Relaxed surfaces of CuMg2GaS4 (I-42m)

Miller indices refer to the conventional cell with roughly a = 5.5 Å, c = 10.9 Å. A slab's termination, or an adsorbate's site, needn't be the most stable one. Unless it was free, the lattice is the bulk crystal's, which may come from another functional.

A (110) slab (3 Cu, 3 Ga, 6 Mg and 12 S atoms), relaxed in r2SCAN with the first 8 atoms held:
24
Lattice="6.7007 0 0 -2.1969 6.3303 0 0 0 24.0598" pbc="T T F"
S 5.669 0.734 11.045
Mg 3.35 0 11.073
Mg -1.098 3.165 11.073
S 1.22 3.899 11.102
Cu 0 0 13.015
S 2.175 0.872 13.015
Ga 2.252 3.165 13.015
S 4.393 3.99 13.015
S 1.339 3.814 6.909
S 5.733 0.688 7.217
Mg -0.746 3.042 7.546
Mg 1.386 6.038 7.546
Cu 2.077 3.29 9.009
S 2.154 0.853 9.12
S 4.404 4.015 9.12
Ga -2.167 6.309 9.13
S 5.617 0.771 14.925
S 1.16 3.942 14.873
Mg 3.306 0.045 15.046
Mg 5.545 3.193 15.046
Cu 2.545 2.957 16.39
Ga -1.928 6.139 16.431
S 2.133 0.835 17.028
S 4.415 4.041 17.028

A (102) slab (6 Cu, 6 Ga, 12 Mg and 24 S atoms), relaxed in r2SCAN:
48
Lattice="5.4935 0 0 0 15.4905 0 0 0 24.1693" pbc="T T F"
S 4.075 7.684 7.003
S 4.16 11.684 7.071
S 4.28 3.922 7.209
S 4.014 15.371 7.194
Mg 2.965 9.642 7.548
Mg 2.988 2.027 7.683
Cu 3.114 5.817 7.742
Ga 3.083 13.439 7.764
Mg 5.369 7.668 8.986
Ga 5.425 3.912 9.136
S 1.333 5.715 9.139
Cu 5.315 11.566 9.092
S 1.317 13.419 9.137
Mg 5.481 15.474 9.161
S 1.267 2.005 9.299
S 1.265 9.717 9.255
S 4.095 3.777 11.032
S 3.971 11.507 11.009
Cu 2.701 1.895 11.146
Mg 2.72 5.791 11.131
S 4.077 7.824 11.127
Ga 2.646 9.604 11.095
S 4.092 -0.001 11.178
Mg 2.646 13.539 11.216
S 1.33 1.774 13.042
Mg 5.467 3.807 13.039
Cu 5.448 7.703 13.023
S 1.345 9.599 12.992
Mg 5.393 11.549 12.953
S 1.348 5.821 13.137
Ga 5.392 15.485 13.074
S 1.224 13.581 13.16
S 4.014 7.593 14.87
S 4.012 15.372 14.914
S 4.08 3.883 15.031
Ga 2.678 5.686 15.033
Mg 2.734 9.615 15.008
S 4.064 11.67 15.032
Cu 2.568 13.523 15.077
Mg 2.622 1.93 15.183
Cu 0.368 3.781 16.427
Ga 0.336 11.65 16.405
Mg 0.241 7.571 16.487
Mg 0.218 15.447 16.621
S 1.533 5.677 16.96
S 1.267 9.718 16.975
S 1.414 13.404 17.098
S 1.328 1.914 17.167

A (101) slab (6 Cu, 6 Ga, 12 Mg and 24 S atoms), relaxed in r2SCAN with the first 22 atoms held:
48
Lattice="6.7007 0 0 -2.1969 10.0215 0 0 0 29.0425" pbc="T T F"
S 1.032 4.031 11.392
S 3.284 9.042 11.392
Cu 4.449 1.012 12.067
Cu 0 6.023 12.067
S 2.274 0.462 12.743
S 4.526 5.472 12.743
Mg 1.098 2.518 13.294
Mg 3.35 7.529 13.294
S 5.481 2.076 13.882
S 1.032 7.087 13.882
Ga 4.449 4.023 14.521
Ga 0 9.034 14.521
S 2.307 3.502 15.161
S 4.559 8.513 15.161
Mg 5.547 0.518 15.748
Mg 1.098 5.529 15.748
S 3.229 0.032 16.299
S 5.481 5.043 16.299
Cu 2.197 2.024 16.975
Cu 4.449 7.035 16.975
S 0.022 1.474 17.651
S 2.274 6.484 17.651
S 2.23 9.238 7.645
S -0.073 4.197 7.652
Cu 6.299 0.108 8.089
Mg 3.555 1.216 8.601
Mg -0.984 6.101 8.638
S 3.349 6.063 8.935
S 1.194 1.122 9.063
Ga 0.018 3.115 9.542
Ga 2.334 7.962 9.573
S 0.163 7.49 10.23
S 4.598 2.498 10.302
Mg 3.332 4.543 10.813
Mg -1.086 9.471 10.877
Mg 5.562 3.525 18.226
Mg 1.066 8.519 18.171
S 3.204 3.125 18.799
S -1.261 8.136 18.754
Ga -0.01 0.112 19.512
Ga 2.109 5.058 19.465
S 2.239 9.703 19.981
S 0.008 4.536 20.107
Mg 5.245 6.383 20.352
Mg 2.842 1.45 20.467
Cu 2.565 7.826 20.928
S 0.854 0.754 21.418
S 3.144 5.833 21.366

A (211) slab (5 Cu, 5 Ga, 10 Mg and 20 S atoms), relaxed in r2SCAN with the first 15 atoms held:
40
Lattice="6.7007 0 0 -0.055 10.2593 0 0 0 26.9035" pbc="T T F"
Mg 5.547 5.124 11.355
S 6.623 0.652 11.624
Cu 4.449 1.459 11.954
S 5.614 7.384 12.249
Mg 3.295 8.053 12.553
S 4.338 3.625 12.84
Ga 2.197 4.388 13.152
S 3.417 0.033 13.5
Mg 1.098 0.723 13.751
S 2.12 6.511 14.021
Cu 6.646 7.318 14.351
S 1.165 2.984 14.645
Mg 5.547 3.653 14.95
S 6.535 9.484 15.237
Ga 4.394 10.247 15.549
S 6.569 2.417 7.905
Cu 6.27 0.329 8.143
S 5.774 8.574 8.635
Ga 4.688 3.039 8.899
S 4.422 5.183 9.137
Mg 3.683 9.438 9.319
S 3.351 1.494 9.809
Mg 1.031 2.184 10.087
Cu 2.534 5.803 10.092
S 2.121 8.001 10.388
Ga 6.651 8.757 10.767
S 1.134 4.372 11.104
S 5.534 5.892 15.853
Mg 3.232 6.59 16.269
S 4.534 2.112 16.497
Cu 2.172 2.745 16.609
S 3.329 8.886 16.947
Mg 1.06 9.47 17.535
S 1.876 5.01 17.566
Ga 6.45 6.012 18.036
Mg 6.383 2.678 18.124
S 1.668 1.512 18.511
Mg 3.201 3.51 18.875
S 6.635 7.946 18.977
S 5.383 4.389 19.394
